Relaxed crystal structures

Sr4As2Se (I-42d), relaxed in r2SCAN:
{"group": "I-42d", "cell": {"a": 9.458, "c": 9.44}, "sites": [["Sr", "16e", 0.0696, 0.3185, 0.9376], ["As", "8d", 0.3685, 0.25, 0.125], ["Se", "4a", 0, 0, 0]]}

Ba4As2Se (I-42d), relaxed in r2SCAN:
{"group": "I-42d", "cell": {"a": 9.99, "c": 9.953}, "sites": [["Ba", "16e", 0.0694, 0.3184, 0.9379], ["As", "8d", 0.3714, 0.25, 0.125], ["Se", "4a", 0, 0, 0]]}

Sr2ThAs2Se (P-3m1), relaxed in r2SCAN:
{"group": "P-3m1", "cell": {"a": 4.381, "c": 10.838}, "sites": [["Th", "1a", 0, 0, 0], ["As", "2d", "1/3", "2/3", 0.1497], ["Sr", "2d", "2/3", "1/3", 0.3318], ["Se", "1b", 0, 0, 0.5]]}

Sr32Se31 (Pm-3m), relaxed in r2SCAN:
{"group": "Pm-3m", "cell": {"a": 12.543}, "sites": [["Sr", "6e", 0.2488, 0, 0], ["Sr", "6f", 0.25, 0.5, 0.5], ["Sr", "12h", 0.2499, 0.5, 0], ["Sr", "8g", 0.25, 0.25, 0.25], ["Se", "3d", 0.5, 0, 0], ["Se", "3c", 0, 0.5, 0.5], ["Se", "1b", 0.5, 0.5, 0.5], ["Se", "12i", 0, 0.2497, 0.2497], ["Se", "12j", 0.5, 0.25, 0.25]]}

Ba2Mg2As2Se (R-3m), relaxed in r2SCAN:
{"group": "R-3m", "cell": {"a": 4.538, "c": 34.994}, "sites": [["Ba", "6c", 0, 0, 0.3898], ["Mg", "6c", 0, 0, 0.1396], ["As", "6c", 0, 0, 0.2165], ["Se", "3a", 0, 0, 0]]}

Sr2Mg2As2Se (R-3m), relaxed in r2SCAN:
{"group": "R-3m", "cell": {"a": 4.42, "c": 33.134}, "sites": [["Sr", "6c", 0, 0, 0.3881], ["Mg", "6c", 0, 0, 0.138], ["As", "6c", 0, 0, 0.2197], ["Se", "3a", 0, 0, 0]]}

Sr2MgCdAs2Se (R3m), relaxed in r2SCAN:
{"group": "R3m", "cell": {"a": 4.442, "c": 33.151}, "sites": [["Sr", "3a", 0, 0, 0.3874], ["Sr", "3a", 0, 0, 0.6117], ["Mg", "3a", 0, 0, 0.138], ["Cd", "3a", 0, 0, 0.862], ["As", "3a", 0, 0, 0.2212], ["As", "3a", 0, 0, 0.7787], ["Se", "3a", 0, 0, -0.0003]]}

Sr2MgCdAs2Se (R3m), relaxed in r2SCANh:
{"group": "R3m", "cell": {"a": 4.437, "c": 33.145}, "sites": [["Sr", "3a", 0, 0, 0.3877], ["Sr", "3a", 0, 0, 0.612], ["Mg", "3a", 0, 0, 0.1382], ["Cd", "3a", 0, 0, 0.8624], ["As", "3a", 0, 0, 0.2213], ["As", "3a", 0, 0, 0.779], ["Se", "3a", 0, 0, 0]]}

Ca2Mg2As2Se (R-3m), relaxed in r2SCAN:
{"group": "R-3m", "cell": {"a": 4.31, "c": 31.538}, "sites": [["Ca", "6c", 0, 0, 0.3865], ["Mg", "6c", 0, 0, 0.1365], ["As", "6c", 0, 0, 0.2231], ["Se", "3a", 0, 0, 0]]}

Ca2MgZnAs2Se (R3m), relaxed in r2SCAN:
{"group": "R3m", "cell": {"a": 4.227, "c": 31.452}, "sites": [["Ca", "3a", 0, 0, 0.3876], ["Ca", "3a", 0, 0, 0.6127], ["Mg", "3a", 0, 0, 0.1386], ["Zn", "3a", 0, 0, 0.8628], ["As", "3a", 0, 0, 0.2222], ["As", "3a", 0, 0, 0.7782], ["Se", "3a", 0, 0, 0.0001]]}

Sr2MgCdAs2Se (P2/m), relaxed in r2SCAN:
{"group": "P2/m", "cell": {"a": 7.687, "b": 4.44, "c": 11.356, "beta": 103.09}, "sites": [["Sr", "2m", 0.3905, 0, 0.1656], ["Sr", "2n", 0.8859, 0.5, 0.1613], ["Mg", "2m", 0.1425, 0, 0.4168], ["Cd", "2n", 0.6352, 0.5, 0.4097], ["As", "2m", 0.7866, 0, 0.3378], ["As", "2n", 0.2727, 0.5, 0.3358], ["Se", "1a", 0, 0, 0], ["Se", "1e", 0.5, 0.5, 0]]}

Sr2MgCdAs2Se (P63mc), relaxed in r2SCAN:
{"group": "P6_3mc", "cell": {"a": 4.418, "c": 22.487}, "sites": [["Sr", "2a", 0, 0, 0.0838], ["Sr", "2a", 0, 0, 0.4155], ["Mg", "2b", "1/3", "2/3", 0.208], ["Cd", "2b", "1/3", "2/3", 0.7925], ["As", "2b", "1/3", "2/3", 0.6695], ["As", "2b", "1/3", "2/3", 0.3309], ["Se", "2b", "1/3", "2/3", -0.0001]]}
